Relaxed structures from a DFT study of these cases:
- an O vacancy with added F near the interface of amorphous HfO2 on amorphous InGaZn4O7
- an O vacancy near the interface of amorphous HfO2 on amorphous InGaZn4O7

They can include metastable forms and reference structures, such as a clean host or a free molecule. Learned potentials proposed many of the starting structures, and made any amorphous part.

A periodic cell (FGa11Hf40In11O156Zn44, charge +1), relaxed in r2SCAN:
263
Lattice="11 0 0 0 11 0 0 0 26.5684" pbc="T T T"
O 4.38 8.601 0.144
O 10.907 7.114 0.559
O 2.925 6.48 0.678
In 1.484 2.508 0.844
O 6.761 8.97 0.923
O 9.71 9.503 0.865
Zn 7.329 7.111 1.124
Zn 0.162 10.779 1.061
O 6.169 5.546 1.308
Zn 5.9 1.786 1.433
O 1.29 4.464 1.491
Zn 2.855 8.364 1.478
O 1.854 9.957 1.525
O 5.163 10.973 1.53
In 7.985 10.51 1.588
O 10.871 1.568 2.016
Zn 4.423 6.014 1.968
Zn 3.324 0.049 2.173
Zn 10.16 7.94 2.188
O 7.806 1.441 2.306
O 2.638 1.855 2.471
Zn 5.537 9.14 2.53
O 5.42 3.236 2.587
O 8.919 4.123 2.656
Zn 6.944 4.366 2.681
Ga 9.311 2.357 2.763
O 8.421 7.251 2.784
O 4.244 7.792 2.88
Zn 1.481 5.165 3.235
O 3.463 5.405 3.604
O 0.124 6.503 3.647
O 7.06 9.952 3.585
Zn 0.994 1.83 3.714
In 3.749 3.206 3.734
O 10.264 9.168 3.908
O 4.011 10.565 4.018
In 9.068 5.7 4.114
Zn 5.808 0.243 4.376
O 1.735 3.509 4.444
O 9.968 1.869 4.503
Zn 8.217 8.675 4.452
O 7.122 4.868 4.609
Ga 3.624 7.03 4.604
O 2.201 8.348 4.564
Zn 10.151 10.934 4.721
Ga 0.415 7.951 4.761
O 5.042 2.049 5.03
O 1.286 0.29 5.09
Ga 2.75 10.02 5.169
Zn 6.392 3.346 5.445
O 8.303 7.186 5.67
O 5.069 7.364 5.699
Zn 1.064 4.668 5.915
O 10.073 4.95 5.862
Zn 9.578 3.055 6.094
Zn 6.559 6.134 6.073
O 8.926 10.386 6.121
O 2.399 6.084 6.221
O 6.031 10.835 6.379
Ga 1.204 1.334 6.646
O 0.118 7.928 6.571
O 7.787 2.405 6.725
Zn 5.403 8.975 6.7
Zn 4.689 1.286 6.762
O 5.397 4.493 6.849
Ga 7.71 0.49 6.942
O 0.465 2.971 6.919
O 3.303 9.472 6.885
In 9.505 6.559 7.324
O 2.873 1.112 7.412
Zn 3.741 5.272 7.393
Zn 10.221 9.549 7.382
Zn 2.013 7.66 7.517
O 0.159 0.259 7.725
O 7.684 5.49 7.957
O 6.4 8.326 8.3
In 6.624 3.625 8.384
O 5.26 2.002 8.492
Ga 2.669 10.436 8.473
Zn 0.664 3.868 8.706
O 10.748 5.58 8.746
O 7.73 0.258 8.757
O 2.639 4.109 8.787
O 3.529 6.885 8.765
O 9.442 8.364 8.766
O 1.498 9.042 8.869
Zn 3.339 2.33 9.192
Zn 4.667 8.348 9.348
Ga 0.262 0.906 9.457
Zn 5.752 0.526 9.615
In 6.776 6.436 9.563
O 4.214 10.224 9.593
O 10.704 2.584 9.804
In 7.744 9.332 9.785
O 2.065 0.744 9.855
O 5.371 4.883 9.995
In 3.298 5.493 10.323
In 10.993 8.915 10.345
Zn 8.26 1.325 10.448
O 7.394 3.103 10.385
O 10.142 10.851 10.407
Ga 10.304 5.904 10.474
O 6.064 7.982 10.782
O 8.444 6.115 10.879
O 4.101 2.057 11.031
O 6.883 10.957 11.096
O 0.527 7.09 11.183
Zn 5.597 3.325 11.31
O 8.943 8.86 11.504
In 3.351 10.933 11.537
Zn 8.421 4.252 11.62
O 10.416 4.533 11.727
Zn 10.756 2.612 11.762
O 2.269 4.543 11.893
O 1.62 9.74 11.973
O 3.74 6.83 12.075
O 9.078 1.572 12.3
Zn 2.708 2.633 12.312
Zn 2.09 7.909 12.303
Zn 9.44 10.605 12.262
Ga 5.211 7.914 12.446
Zn 8.348 7.377 12.557
O 4.699 9.662 12.645
O 1.018 1.791 12.938
Zn 6.364 10.772 12.95
O 5.193 3.998 13.116
Zn 0.499 5.489 13.079
Zn 3.548 5.105 13.277
O 6.541 7.057 13.398
O 3.709 0.886 13.475
O 8.201 4.093 13.546
Zn 1.085 10.813 13.72
O 6.532 1.62 13.777
Ga 8.273 2.266 13.873
Zn 6.51 5.088 13.928
O 9.613 6.66 13.874
O 1.481 7.017 13.91
O 10.233 9.948 13.896
O 2.942 3.245 14.299
O 7.188 9.611 14.271
Zn 10.822 8.114 14.371
Hf 4.781 2.241 14.631
O 10.939 4.259 14.632
Zn 4.035 10.201 14.655
Hf 1.138 2.673 14.924
O 4.47 8.172 14.943
O 2.157 9.636 14.965
O 9.35 1.552 15.191
F 3.295 5.657 15.178
Hf 9.29 5.245 15.343
Hf 8.761 10.361 15.365
O 7.288 5.892 15.533
Hf 6.532 7.866 15.495
O 1.032 0.841 15.565
Hf 2.575 7.657 15.669
O 4.727 0.76 16.023
O 5.059 3.799 16.041
O 8.474 8.367 16.1
O 8.182 3.768 16.233
O 0.621 7.944 16.227
O 7.511 0.532 16.484
O 10.221 10.031 16.66
O 1.814 3.317 16.76
Hf 1.302 10.326 16.916
O 5.913 9.223 16.962
Hf 3.392 4.573 17.094
O 9.763 6.046 17.121
O 5.632 6.68 17.061
Hf 8.691 2.084 17.26
O 2.913 9.015 17.294
Hf 6.614 4.794 17.358
O 3.025 6.505 17.464
Hf 10.035 8.056 17.47
Hf 5.845 0.18 17.637
O 1.92 0.774 18.114
O 10.215 3.564 18.096
Hf 4.575 8.078 18.08
O 10.168 1.074 18.297
O 7.207 2.947 18.344
Hf 0.87 2.369 18.525
O 4.82 4.413 18.506
O 0.28 9.382 18.689
O 7.675 5.85 18.783
O 7.54 0.418 18.941
O 8.692 8.701 18.919
O 4.829 9.958 18.982
O 2.287 3.991 19.142
O 5.071 1.572 19.2
Hf 9.54 5.149 19.212
O 0.256 6.751 19.319
Hf 9.355 10.632 19.57
O 5.559 7.46 19.806
Hf 4.165 3.293 20.1
Hf 7.194 2.039 20.321
Hf 1.648 5.608 20.333
Hf 7.609 7.697 20.286
O 8.617 3.66 20.41
Hf 1.077 8.794 20.391
Hf 4.337 0.025 20.546
O 0.605 2.063 20.527
O 2.689 7.472 20.567
O 2.386 10.328 20.565
O 10.863 4.675 20.836
O 8.966 1.141 20.858
O 8.935 6.44 20.977
O 3.286 1.727 21.142
O 5.862 3.459 21.111
O 10.866 10.366 21.066
O 3.482 4.949 21.269
O 8.315 9.537 21.277
O 6.14 0.546 21.412
Hf 9.966 2.762 21.619
Hf 4.637 7.391 21.659
Hf 1.551 0.753 21.842
O 4.666 9.466 21.87
O 10.955 7.973 22.049
O 6.658 8.003 22.15
O 1.34 5.899 22.406
O 5.7 5.893 22.617
Hf 10.085 5.948 22.59
O 7.808 2.539 22.676
Hf 6.547 10.056 22.7
Hf 9.85 9.847 22.833
O 1.659 3.219 22.947
O 10.814 1.158 22.961
Hf 6.505 4.08 22.997
O 1.621 9.706 22.998
Hf 2.904 4.617 23.223
O 10.229 3.963 23.265
O 3.523 7.297 23.363
O 8.193 5.475 23.467
Hf 1.5 7.708 23.495
O 4.597 3.466 23.647
O 8.251 10.853 23.575
O 8.85 8.181 23.725
O 2.381 0.974 23.761
Hf 7.046 7.093 24.091
O 5.701 0.594 24.223
Hf 0.491 2.463 24.516
O 10.916 6.713 24.513
O 6.036 8.902 24.501
Hf 7.724 1.487 24.66
O 10.75 9.655 24.719
Hf 4.054 1.856 24.866
O 2.414 5.684 24.892
O 7.155 3.562 24.997
Zn 9.097 4.104 24.973
Hf 1.823 10.429 24.986
O 9.511 2.066 25.132
O 5.552 6.095 25.236
O 2.115 8.417 25.305
Hf 3.871 7.155 25.487
O 2.373 2.923 25.553
Hf 9.811 8.103 25.658
O 3.64 0.01 25.777
O 10.951 4.092 25.782
O 8.133 7.036 25.901
O 0.81 0.876 26.042
Hf 5.539 10.169 26.086
O 7.258 0.383 26.321
Zn 5.879 4.391 26.283
O 5.076 2.593 26.395
Hf 1.058 5.639 26.444

A periodic cell (FGa11Hf40In11O156Zn44, charge +1), relaxed in r2SCAN:
263
Lattice="11 0 0 0 11 0 0 0 26.5684" pbc="T T T"
O 4.388 8.587 0.107
O 10.905 7.138 0.594
O 2.897 6.458 0.664
In 1.506 2.591 0.767
O 9.694 9.542 0.915
O 6.727 8.999 0.978
Zn 0.108 10.856 1.075
Zn 7.297 7.145 1.158
O 6.153 5.561 1.325
O 1.861 10.005 1.284
Zn 5.888 1.809 1.413
O 1.221 4.503 1.436
Zn 2.844 8.386 1.425
O 5.153 0.002 1.504
In 7.953 10.543 1.616
O 10.862 1.64 1.987
Zn 4.414 6.051 1.963
Zn 3.299 0.103 2.063
Zn 10.142 7.977 2.208
O 7.801 1.492 2.276
O 2.629 1.909 2.402
O 5.446 3.217 2.635
O 8.905 4.186 2.642
Zn 5.487 9.226 2.578
Ga 9.296 2.419 2.731
Zn 6.933 4.392 2.699
O 8.396 7.313 2.802
O 4.204 7.838 2.849
Zn 1.48 5.222 3.166
O 3.459 5.439 3.579
O 0.119 6.554 3.636
O 7.011 10.032 3.629
Zn 0.974 1.9 3.657
In 3.74 3.23 3.724
O 10.245 9.227 3.913
O 3.994 10.632 3.938
In 9.05 5.76 4.104
Zn 5.759 0.323 4.443
O 1.723 3.56 4.396
O 9.93 1.936 4.476
O 2.175 8.441 4.487
Zn 8.189 8.75 4.46
O 7.112 4.927 4.614
Ga 3.589 7.092 4.578
Zn 10.115 0.008 4.686
Ga 0.408 8.007 4.749
O 1.263 0.361 5.024
O 4.994 2.108 5.098
Ga 2.733 10.106 5.099
Zn 6.373 3.404 5.451
O 8.295 7.26 5.666
O 5.055 7.433 5.682
Zn 1.036 4.728 5.847
O 10.055 5.016 5.842
Zn 9.527 3.122 6.065
O 2.369 6.197 6.086
Zn 6.559 6.199 6.081
O 8.892 10.474 6.097
O 6.004 10.928 6.457
Ga 1.19 1.399 6.583
O 0.127 7.998 6.564
O 7.741 2.497 6.742
Zn 5.384 9.041 6.709
O 0.416 3.016 6.843
O 5.386 4.541 6.834
O 3.283 9.535 6.807
Zn 4.714 1.425 6.895
Ga 7.704 0.586 6.964
Zn 3.71 5.341 7.183
O 2.851 1.174 7.342
In 9.491 6.616 7.31
Zn 10.195 9.629 7.323
Zn 2.037 7.797 7.445
O 0.193 0.303 7.694
O 7.655 5.607 7.945
O 6.431 8.439 8.35
Ga 2.675 10.544 8.372
In 6.566 3.761 8.453
O 2.577 4.261 8.528
Zn 0.623 3.908 8.607
O 3.567 7.026 8.605
O 5.141 2.137 8.687
O 10.642 5.559 8.731
O 9.431 8.438 8.71
O 7.896 0.392 8.759
O 1.541 9.15 8.858
Zn 3.236 2.557 9.302
Ga 0.267 0.957 9.423
Zn 4.685 8.427 9.361
O 4.174 10.271 9.528
In 6.862 6.612 9.603
In 7.78 9.482 9.728
O 2.102 0.92 9.828
O 10.709 2.636 9.779
O 5.518 5.049 9.926
Zn 5.559 0.72 9.967
In 3.461 5.581 10.06
In 10.973 8.902 10.251
Zn 8.237 1.434 10.413
O 10.223 10.855 10.4
O 7.275 3.144 10.483
Ga 10.324 5.84 10.491
O 8.479 6.114 10.908
O 5.915 8.048 10.885
O 0.591 7.059 10.981
O 3.401 3.798 11.083
O 6.96 10.955 11.089
Zn 5.416 3.346 11.378
In 3.176 10.754 11.402
O 4.425 1.444 11.538
O 8.944 8.846 11.462
Zn 8.399 4.261 11.649
Zn 10.821 2.594 11.751
O 10.451 4.514 11.782
O 1.526 9.644 11.948
O 3.677 6.751 12.024
Zn 1.983 7.777 12.162
Zn 9.428 10.619 12.196
O 9.103 1.604 12.253
Zn 2.781 2.49 12.356
Zn 8.337 7.37 12.541
Ga 5.104 7.952 12.605
O 1.068 1.633 12.833
O 4.568 9.805 12.771
Zn 6.326 10.797 12.896
Zn 3.561 5.055 13.043
O 5.169 3.986 13.313
Zn 0.374 5.348 13.358
O 6.56 7.043 13.398
O 1.97 4.205 13.493
O 8.155 4.094 13.572
Zn 0.956 10.842 13.719
O 6.571 1.561 13.805
Ga 8.3 2.264 13.823
O 1.357 7.102 13.841
O 9.578 6.555 13.907
O 10.144 9.937 13.869
Zn 6.52 5.137 13.983
O 3.251 2.019 14.258
Zn 10.66 8.104 14.34
O 7.044 9.592 14.32
O 4.474 8.05 14.683
O 10.73 3.998 14.843
Zn 4.232 10.159 14.807
Hf 5.035 2.327 14.88
Hf 1.342 2.727 14.898
O 2.26 9.817 14.895
O 9.19 1.447 15.183
Hf 9.244 5.176 15.442
Hf 2.507 7.827 15.401
Hf 8.669 10.359 15.359
O 0.87 0.906 15.545
Hf 6.51 7.832 15.526
F 2.938 5.807 15.713
O 7.24 5.899 15.667
O 4.858 0.596 16.005
O 0.597 8.042 16.143
O 8.446 8.333 16.093
O 5.05 3.811 16.192
O 8.066 3.719 16.25
O 7.514 0.428 16.637
O 10.162 10.044 16.633
O 2.008 3.339 16.69
Hf 1.226 10.353 16.848
O 5.826 9.06 16.99
O 5.286 6.48 17.062
Hf 8.729 2.056 17.247
O 9.82 6.053 17.163
O 2.878 8.757 17.196
Hf 3.451 4.652 17.392
Hf 6.628 4.734 17.499
Hf 10.038 8.08 17.47
Hf 5.857 0.048 17.762
O 1.944 0.741 18.015
O 10.241 3.518 17.952
Hf 4.461 7.907 18.21
O 10.17 1.041 18.305
O 7.292 2.877 18.428
Hf 0.913 2.344 18.485
O 3 6.282 18.523
O 0.304 9.401 18.637
O 4.973 4.287 18.673
O 7.718 5.859 18.814
O 8.723 8.665 18.949
O 4.762 9.825 19.015
O 7.508 0.313 19.093
O 2.448 3.776 19.117
O 5.02 1.448 19.197
Hf 9.663 5.103 19.206
O 0.289 6.836 19.403
Hf 9.379 10.628 19.608
O 5.615 7.392 19.864
Hf 4.2 3.149 20.194
Hf 1.833 5.618 20.202
Hf 7.672 7.607 20.308
O 0.742 1.846 20.432
Hf 7.298 2.016 20.44
O 8.764 3.659 20.432
O 0.179 4.406 20.411
Hf 1.041 8.723 20.378
O 2.408 10.254 20.597
Hf 4.359 10.929 20.601
O 9.089 1.175 20.888
O 2.663 7.511 20.897
O 9.043 6.365 21.007
O 5.916 3.427 21.139
O 10.89 10.296 21.064
O 3.381 1.606 21.306
O 3.426 4.796 21.346
O 8.369 9.511 21.324
O 6.182 0.498 21.43
Hf 10.243 2.804 21.52
Hf 4.691 7.363 21.722
Hf 1.594 0.656 21.902
O 4.74 9.42 21.92
O 10.989 7.982 22.101
O 6.739 7.942 22.177
O 1.254 5.807 22.388
O 5.717 5.867 22.646
O 7.682 2.462 22.711
Hf 6.648 9.995 22.672
O 1.424 3.017 22.755
Hf 10.005 6.109 22.779
Hf 9.939 9.844 22.869
O 10.79 1.05 22.953
Hf 6.432 4.037 23.059
O 10.171 4.055 23.122
O 1.58 9.704 23.091
Hf 2.676 4.415 23.23
Hf 1.625 7.647 23.428
O 3.651 7.406 23.453
O 4.503 3.432 23.61
O 8.152 5.44 23.604
O 8.286 10.777 23.63
O 8.965 8.024 23.701
O 2.342 0.939 23.855
Hf 7.043 7.083 24.156
O 5.693 0.619 24.255
Hf 0.427 2.361 24.506
O 6.147 8.932 24.511
Hf 7.699 1.453 24.624
O 10.995 6.75 24.589
O 2.405 5.703 24.8
O 10.701 9.734 24.824
Hf 4.048 1.82 24.857
Zn 9.071 4.073 24.911
O 7.086 3.489 25.04
O 9.49 2.078 25.114
Hf 1.814 10.371 25.1
O 5.578 6.072 25.272
O 2.086 8.352 25.31
O 2.328 3.034 25.357
Hf 3.881 7.108 25.503
O 10.942 4.112 25.685
Hf 9.84 8.133 25.71
O 3.652 0.001 25.805
O 8.13 7.124 25.952
O 0.824 0.943 26.073
Hf 5.554 10.168 26.087
O 7.248 0.397 26.333
Zn 5.849 4.367 26.325
O 4.924 2.633 26.446
Hf 1.03 5.684 26.365

A periodic cell (FGa11Hf40In11O156Zn44, charge +1), relaxed in HSE06:
263
Lattice="11 0 0 0 11 0 0 0 26.5684" pbc="T T T"
O 4.377 8.604 0.129
O 10.904 7.111 0.546
O 2.922 6.486 0.665
In 1.49 2.502 0.848
O 6.761 8.966 0.912
O 9.709 9.502 0.864
Zn 7.332 7.101 1.11
Zn 0.17 10.779 1.059
O 6.163 5.542 1.303
Zn 5.909 1.777 1.413
O 1.295 4.458 1.475
Zn 2.856 8.37 1.46
O 1.854 9.959 1.544
O 5.154 10.968 1.515
In 7.98 10.501 1.565
O 10.889 1.574 2.011
Zn 4.421 6.031 1.961
Zn 3.323 0.057 2.189
Zn 10.168 7.928 2.185
O 7.835 1.42 2.28
O 2.644 1.866 2.468
Zn 5.537 9.148 2.514
O 5.433 3.213 2.584
Ga 9.323 2.347 2.749
O 8.923 4.109 2.659
Zn 6.942 4.364 2.677
O 8.436 7.224 2.776
O 4.237 7.803 2.873
Zn 1.5 5.16 3.217
O 3.479 5.406 3.601
O 7.067 9.941 3.57
Zn 1.004 1.836 3.721
In 3.766 3.203 3.722
O 0.133 6.492 3.653
O 10.268 9.154 3.917
O 4.011 10.567 4.031
In 9.081 5.677 4.11
Zn 5.812 0.226 4.39
O 1.761 3.514 4.432
Zn 8.224 8.632 4.399
O 9.979 1.863 4.485
O 7.136 4.857 4.598
Ga 3.632 7.035 4.594
O 2.202 8.341 4.583
Zn 10.152 10.927 4.727
Ga 0.417 7.937 4.767
O 5.043 2.064 5.032
O 1.298 0.291 5.101
Ga 2.753 10.013 5.177
Zn 6.405 3.346 5.466
O 8.318 7.168 5.663
O 5.079 7.374 5.68
Zn 1.076 4.654 5.906
O 10.082 4.94 5.855
Zn 6.566 6.135 6.043
Zn 9.596 3.04 6.086
O 8.948 10.424 6.148
O 2.409 6.075 6.22
O 6.049 10.838 6.38
O 0.115 7.915 6.574
Ga 1.222 1.317 6.663
O 7.802 2.408 6.735
Zn 5.411 8.973 6.711
Zn 4.701 1.287 6.761
O 0.481 2.953 6.914
O 5.437 4.516 6.86
O 3.309 9.47 6.89
Ga 7.715 0.5 6.964
In 9.516 6.542 7.317
O 2.889 1.093 7.422
Zn 3.755 5.263 7.383
Zn 10.216 9.542 7.383
Zn 2.022 7.646 7.52
O 0.206 0.233 7.751
O 7.721 5.485 7.988
O 6.408 8.322 8.317
In 6.643 3.636 8.393
O 5.295 2.012 8.477
Ga 2.675 10.421 8.483
Zn 0.692 3.863 8.703
O 10.757 5.572 8.748
O 7.739 0.254 8.773
O 2.672 4.089 8.761
O 3.546 6.867 8.773
O 9.438 8.361 8.768
O 1.516 9.02 8.886
Zn 3.365 2.315 9.192
Zn 4.676 8.334 9.36
Ga 0.29 0.895 9.474
In 6.809 6.436 9.569
O 4.218 10.206 9.602
Zn 5.724 0.553 9.658
O 10.752 2.576 9.813
In 7.739 9.339 9.782
O 2.088 0.731 9.867
O 5.415 4.879 9.991
In 3.356 5.462 10.3
In 10.981 8.906 10.32
O 7.409 3.105 10.388
O 10.174 10.839 10.417
Zn 8.252 1.324 10.457
Ga 10.312 5.896 10.47
O 6.069 7.955 10.787
O 8.459 6.107 10.89
O 4.171 1.984 11.006
O 6.888 10.951 11.102
O 0.486 7.11 11.195
Zn 5.608 3.315 11.318
O 8.925 8.864 11.491
In 3.358 10.893 11.539
Zn 8.44 4.247 11.627
O 10.439 4.543 11.739
Zn 10.781 2.62 11.765
O 2.378 4.457 11.811
O 1.636 9.736 11.99
O 3.732 6.822 12.069
O 9.088 1.582 12.301
Zn 2.758 2.582 12.31
Zn 2.072 7.883 12.289
Zn 9.441 10.601 12.252
Ga 5.204 7.898 12.44
Zn 8.34 7.382 12.554
O 4.7 9.644 12.657
O 1.034 1.798 12.946
Zn 6.35 10.775 12.953
O 5.196 3.991 13.123
Zn 0.328 5.572 13.165
Zn 3.522 5.082 13.26
O 6.532 7.063 13.411
O 3.728 0.892 13.459
O 8.199 4.096 13.555
Zn 1.081 10.817 13.721
O 6.536 1.621 13.784
Ga 8.272 2.269 13.867
Zn 6.512 5.092 13.933
O 9.608 6.661 13.897
O 1.453 7.035 13.917
O 10.215 9.967 13.899
O 2.945 3.237 14.313
O 7.184 9.62 14.283
Zn 10.806 8.148 14.399
Hf 4.785 2.249 14.634
O 10.907 4.257 14.674
Zn 4.023 10.204 14.671
Hf 1.133 2.68 14.919
O 4.457 8.177 14.979
O 2.144 9.646 14.983
O 9.32 1.559 15.203
F 3.26 5.658 15.167
Hf 9.264 5.248 15.394
Hf 8.746 10.378 15.373
O 7.279 5.901 15.547
Hf 6.523 7.878 15.503
O 1.022 0.856 15.567
Hf 2.558 7.665 15.675
O 4.725 0.764 16.021
O 5.051 3.809 16.048
O 8.473 8.376 16.098
O 0.606 7.947 16.242
O 8.159 3.78 16.258
O 7.501 0.539 16.5
O 10.216 10.039 16.652
O 1.797 3.328 16.76
Hf 1.29 10.339 16.921
O 5.91 9.233 16.968
Hf 3.375 4.576 17.085
O 5.633 6.691 17.072
O 9.747 6.061 17.161
Hf 8.674 2.091 17.276
O 2.892 9.015 17.306
Hf 6.59 4.801 17.375
O 3.024 6.509 17.452
Hf 10.019 8.079 17.476
Hf 5.836 0.188 17.642
O 1.903 0.79 18.112
O 10.196 3.569 18.1
Hf 4.567 8.089 18.073
O 10.152 1.083 18.301
O 7.192 2.956 18.358
Hf 0.854 2.38 18.522
O 4.797 4.412 18.502
O 0.251 9.405 18.69
O 7.653 5.856 18.805
O 7.533 0.434 18.945
O 8.674 8.713 18.92
O 4.819 9.965 18.976
O 2.277 3.995 19.135
O 5.057 1.571 19.202
Hf 9.512 5.147 19.23
O 0.28 6.794 19.353
Hf 9.345 10.64 19.576
O 5.549 7.479 19.806
Hf 4.149 3.29 20.096
Hf 7.181 2.041 20.332
Hf 1.647 5.615 20.334
Hf 7.598 7.699 20.283
O 8.608 3.662 20.417
Hf 1.06 8.78 20.379
Hf 4.324 0.023 20.541
O 0.599 2.068 20.527
O 2.686 7.475 20.575
O 2.377 10.318 20.559
O 10.856 4.682 20.826
O 8.958 1.146 20.861
O 8.939 6.451 20.966
O 3.272 1.719 21.134
O 5.844 3.459 21.108
O 10.857 10.36 21.066
O 3.468 4.943 21.257
O 8.309 9.54 21.277
O 6.125 0.543 21.406
Hf 9.964 2.758 21.617
Hf 4.63 7.409 21.657
Hf 1.54 0.74 21.83
O 4.66 9.472 21.873
O 6.652 8.008 22.143
O 10.947 7.982 22.053
O 1.33 5.909 22.399
O 5.686 5.902 22.613
Hf 10.084 5.946 22.578
O 7.785 2.537 22.667
Hf 6.54 10.061 22.699
Hf 9.836 9.841 22.829
O 10.816 1.173 22.95
O 1.665 3.251 22.975
Hf 6.498 4.09 22.986
O 1.623 9.712 22.992
O 10.22 3.969 23.25
Hf 2.913 4.644 23.216
O 8.184 5.486 23.444
O 3.507 7.283 23.355
Hf 1.488 7.716 23.49
O 4.591 3.48 23.648
O 8.244 10.856 23.571
O 8.836 8.194 23.729
O 2.366 0.985 23.75
Hf 7.042 7.098 24.086
O 5.701 0.596 24.216
Hf 0.497 2.466 24.513
O 10.909 6.718 24.5
O 6.029 8.905 24.489
Hf 7.716 1.492 24.649
O 10.756 9.641 24.704
Hf 4.046 1.863 24.857
O 2.41 5.688 24.892
O 7.155 3.57 24.977
Zn 9.098 4.099 24.959
Hf 1.822 10.436 24.968
O 9.505 2.073 25.114
O 5.545 6.106 25.228
O 2.118 8.425 25.29
Hf 3.862 7.161 25.477
O 2.374 2.907 25.572
O 3.64 0.011 25.75
Hf 9.81 8.101 25.651
O 10.953 4.093 25.769
O 8.137 7.029 25.889
O 0.809 0.872 26.032
Hf 5.535 10.171 26.077
O 7.252 0.383 26.31
Zn 5.876 4.395 26.266
O 5.085 2.59 26.374
Hf 1.055 5.633 26.436
